Relaxed crystal structures

CsCrCl3 (C2/c), relaxed in r2SCAN+U+rVV10:
{"group": "C2/c", "cell": {"a": 7.25, "b": 12.279, "c": 6.157, "beta": 92.71}, "sites": [["Cs", "4e", 0, 0.3366, 0.75], ["Cr", "4a", 0, 0, 0], ["Cl", "4e", 0, 0.1536, 0.25], ["Cl", "8f", 0.2431, -0.0841, 0.218]]}

CsCrCl3 (Cmcm), relaxed in r2SCAN+U+rVV10:
{"group": "Cmcm", "cell": {"a": 7.022, "b": 12.832, "c": 6.07}, "sites": [["Cs", "4c", 0, 0.3227, 0.75], ["Cr", "4a", 0, 0, 0], ["Cl", "4c", 0, 0.1756, 0.25], ["Cl", "8g", 0.2375, -0.0683, 0.25]]}

Na2CrCl4 (P21/c), relaxed in r2SCAN+U+rVV10:
{"group": "P2_1/c", "cell": {"a": 3.906, "b": 11.434, "c": 6.889, "beta": 91.91}, "sites": [["Na", "4e", 0.485, 0.3186, 0.0943], ["Cr", "2a", 0, 0, 0], ["Cl", "4e", 0.442, 0.0478, 0.2432], ["Cl", "4e", -0.011, 0.1974, -0.1162]]}

Na2CrCl4 (C2/c), relaxed in r2SCAN+U+rVV10:
{"group": "C2/c", "cell": {"a": 10.128, "b": 9.562, "c": 7.289, "beta": 103.4}, "sites": [["Na", "8f", 0.3061, -0.1881, -0.2319], ["Cr", "4a", 0, 0, 0], ["Cl", "8f", 0.2324, -0.0588, 0.0728], ["Cl", "8f", 0.0574, 0.2396, 0.0106]]}

Na3CrCl5 (Cmmm), relaxed in r2SCAN+U+rVV10:
{"group": "Cmmm", "cell": {"a": 18.762, "b": 5.703, "c": 7.948}, "sites": [["Na", "4g", 0.0883, 0, 0], ["Na", "4h", 0.1076, 0, 0.5], ["Na", "4l", 0, 0.5, 0.2672], ["Cr", "4e", 0.25, 0.25, 0], ["Cl", "4g", 0.388, 0, 0], ["Cl", "4h", 0.3939, 0, 0.5], ["Cl", "4k", 0, 0, 0.2588], ["Cl", "8o", 0.204, 0, 0.2112]]}

NaCrCl3 (I4/mcm), relaxed in r2SCAN+U+rVV10:
{"group": "I4/mcm", "cell": {"a": 13.32, "c": 6.023}, "sites": [["Na", "8h", 0.0914, 0.5914, 0], ["Cr", "8e", 0.25, 0.25, 0.25], ["Cl", "8h", 0.3899, 0.8899, 0], ["Cl", "16k", 0.2954, 0.6202, 0]]}

CsCrCl3 (Pm-3m), relaxed in r2SCAN+U+rVV10:
{"group": "Pm-3m", "cell": {"a": 5.014}, "sites": [["Cs", "1a", 0, 0, 0], ["Cr", "1b", 0.5, 0.5, 0.5], ["Cl", "3c", 0, 0.5, 0.5]]}

CsCrCl3 (Cmcm), relaxed in HSE06:
{"group": "Cmcm", "cell": {"a": 7.217, "b": 13.313, "c": 6.198}, "sites": [["Cs", "4c", 0, 0.3184, 0.75], ["Cr", "4a", 0, 0, 0], ["Cl", "4c", 0, 0.1715, 0.25], ["Cl", "8g", 0.2294, -0.063, 0.25]]}

CrCl3 (P63/mcm), relaxed in r2SCAN+U+rVV10:
{"group": "P6_3/mcm", "cell": {"a": 6.08, "c": 5.849}, "sites": [["Cr", "2b", 0, 0, 0], ["Cl", "6g", 0.3021, 0, 0.25]]}

CrCl2 (Pnnm), relaxed in r2SCAN+U+rVV10:
{"group": "Pnnm", "cell": {"a": 6.587, "b": 5.9, "c": 3.464}, "sites": [["Cr", "2a", 0, 0, 0], ["Cl", "4g", 0.3603, 0.269, 0]]}
